Relaxed surfaces of Sr4AlYBi2O12 (P-1)

Miller indices refer to the conventional cell with roughly a = 5.8 Å, b = 5.8 Å, c = 8.2 Å, alpha = 90.0°, beta = 89.9°, gamma = 89.9°. A slab's termination, or an adsorbate's site, needn't be the most stable one. Unless it was free, the lattice is the bulk crystal's, which may come from another functional.

A (001) slab (2 Al, 4 Bi, 24 O, 8 Sr and 2 Y atoms), relaxed in r2SCAN+rVV10 with the first 18 atoms held:
40
Lattice="5.7614 0 0 -0.0059 5.7541 0 0 0 30.1739" pbc="T T F"
Bi 0.003 2.874 12.078
Y 2.881 5.752 12.078
O 1.016 4.639 12.324
O 1.759 1.847 12.362
O 5.412 2.793 14.248
O 3.276 5.667 14.203
Sr 0.028 0.163 14.251
Sr 2.895 2.988 14.263
O 1.503 1.587 15.911
O 1.293 4.356 15.914
Al 0.01 2.872 16.184
Bi 2.887 5.749 16.184
O 4.487 1.388 16.454
O 4.278 4.156 16.457
Sr 2.886 2.756 18.105
O 0.369 2.951 18.12
Sr 5.753 5.581 18.117
O 2.504 0.077 18.165
O 1.523 2.153 7.648
O 1.502 3.684 7.699
Bi 3.186 5.722 7.736
O 4.635 1.418 8.344
Al 5.709 2.844 8.312
O 4.538 4.201 8.311
O 2.543 0.048 9.746
Sr 2.893 2.789 9.788
O 0.433 2.939 10.043
Sr 0.045 5.617 10.002
O 4.02 3.911 11.767
O 4.752 1.106 11.864
O 4.78 1.083 20.042
O 4.011 3.906 20.006
Bi 0.025 2.874 20.247
Y 2.886 0.018 20.365
O 1.823 1.905 20.518
O 1.007 4.66 20.522
Sr 5.65 0.181 22.284
O 5.466 2.736 22.346
Sr 3.017 3.11 22.279
O 3.271 5.551 22.508

A (-112) slab (4 Al, 8 Bi, 48 O, 16 Sr and 4 Y atoms), relaxed in r2SCAN+rVV10 with the first 32 atoms held:
80
Lattice="8.1468 0 0 0.0228 11.5649 0 0 0 26.7486" pbc="T T F"
O 4.021 10.041 11.635
O 8.088 4.912 11.766
Sr 0.108 1.281 11.939
Sr 4.152 1.304 11.899
Y 2.046 4.35 11.93
Bi 6.119 4.35 11.93
Sr 3.983 7.418 11.921
Al 2.057 10.132 11.93
Bi 6.13 10.132 11.93
Sr 8.086 7.395 11.961
O 4.15 3.787 12.094
O 0.093 10.224 12.225
O 2.233 0.16 13.073
O 6.648 2.792 13.151
O 5.986 8.453 13.239
O 2.385 6.013 13.27
O 2.196 8.946 13.51
O 5.797 11.386 13.478
O 1.511 3.042 13.598
O 5.926 5.674 13.675
O 8.089 7.175 14.524
O 4.009 2.047 14.655
Bi 2.04 1.484 14.819
Y 6.114 1.484 14.819
Sr 8.051 4.553 14.81
Bi 2.052 7.267 14.819
Al 6.125 7.267 14.819
Sr 0.096 10.004 14.788
Sr 4.2 9.981 14.828
Sr 4.007 4.53 14.85
O 0.072 0.922 14.983
O 4.161 7.358 15.114
O 2.089 3.148 7.927
O 6.043 5.142 7.968
O 1.794 9.148 7.955
O 6.033 11.402 8.224
Sr 8.064 4.188 8.847
Y 6.099 6.973 8.877
O 4.087 7.787 8.927
O 8.072 1.38 9.004
Sr 4.216 4.098 9.01
O 0.131 6.822 9.015
Sr 4.09 10.273 9.014
Sr 8.044 10.347 8.981
Bi 2.018 1.517 9.094
Bi 2.052 7.521 9.106
Al 6.124 1.216 9.305
O 4.14 1.467 9.316
O 6.23 2.957 10.116
O 2.493 5.721 10.097
O 1.957 11.275 10.215
O 6.443 8.895 10.299
O 5.647 5.967 10.749
O 1.875 2.55 10.797
O 6.236 0.348 10.879
O 1.857 8.553 10.897
O 1.923 5.486 15.87
O 6.325 8.846 15.851
O 6.284 3.284 15.952
O 2.535 11.432 15.999
O 6.226 6.124 16.534
O 1.74 8.504 16.45
O 1.929 2.877 16.633
O 5.667 0.112 16.651
O 4.019 4.367 17.433
Al 2.035 4.618 17.443
Bi 6.13 9.878 17.643
Sr 3.943 1.736 17.738
Bi 6.141 4.317 17.655
O 0.087 4.454 17.744
Sr 4.092 7.126 17.734
O 8.051 10.577 17.733
Sr 0.138 7.052 17.767
O 4.096 9.612 17.821
Sr 0.096 1.646 17.902
Y 2.083 10.426 17.872
O 2.15 5.997 18.524
O 2.116 0.692 18.781
O 6.07 2.685 18.822
O 6.388 8.25 18.794

A (001) slab (3 Al, 6 Bi, 36 O, 12 Sr and 3 Y atoms), relaxed in r2SCAN+rVV10 with the first 26 atoms held:
60
Lattice="5.7614 0 0 -0.0059 5.7541 0 0 0 38.3852" pbc="T T F"
O 5.412 2.793 14.248
O 3.276 5.667 14.203
Sr 0.028 0.163 14.251
Sr 2.895 2.988 14.263
O 1.503 1.587 15.911
O 1.293 4.356 15.914
Al 0.01 2.872 16.184
Bi 2.887 5.749 16.184
O 4.487 1.388 16.454
O 4.278 4.156 16.457
Sr 2.886 2.756 18.105
O 0.369 2.951 18.12
Sr 5.753 5.581 18.117
O 2.504 0.077 18.165
O 4.765 1.105 20.044
O 4.022 3.897 20.006
Bi 0.016 2.869 20.29
Y 2.894 5.746 20.29
O 1.029 4.633 20.535
O 1.772 1.842 20.573
O 3.289 5.662 22.414
Sr 0.04 0.158 22.462
O 5.424 2.788 22.459
Sr 2.908 2.983 22.474
O 1.515 1.582 24.123
O 1.306 4.351 24.125
O 1.543 2.161 7.669
O 1.525 3.691 7.745
Bi 3.224 5.713 7.734
O 4.558 4.19 8.334
O 4.664 1.405 8.375
Al 5.735 2.835 8.362
O 2.553 0.042 9.732
Sr 2.912 2.782 9.804
Sr 0.06 5.601 10.032
O 0.452 2.933 10.093
O 4.045 3.908 11.78
O 4.762 1.109 11.878
Y 2.898 5.748 12.003
Bi 0.019 2.87 12.157
O 1.754 1.799 12.402
O 1.055 4.631 12.36
Al 0.02 2.87 24.372
Bi 2.904 5.744 24.403
O 4.505 1.389 24.656
O 4.301 4.152 24.653
Sr 2.906 2.757 26.302
O 0.383 2.949 26.316
Sr 0.017 5.583 26.302
O 2.544 0.063 26.389
O 4.81 1.073 28.242
O 4.032 3.896 28.212
Bi 0.049 2.868 28.447
Y 2.915 0.013 28.581
O 1.848 1.9 28.717
O 1.034 4.653 28.725
Sr 5.68 0.176 30.488
O 5.491 2.727 30.547
Sr 3.042 3.102 30.484
O 3.299 5.546 30.72
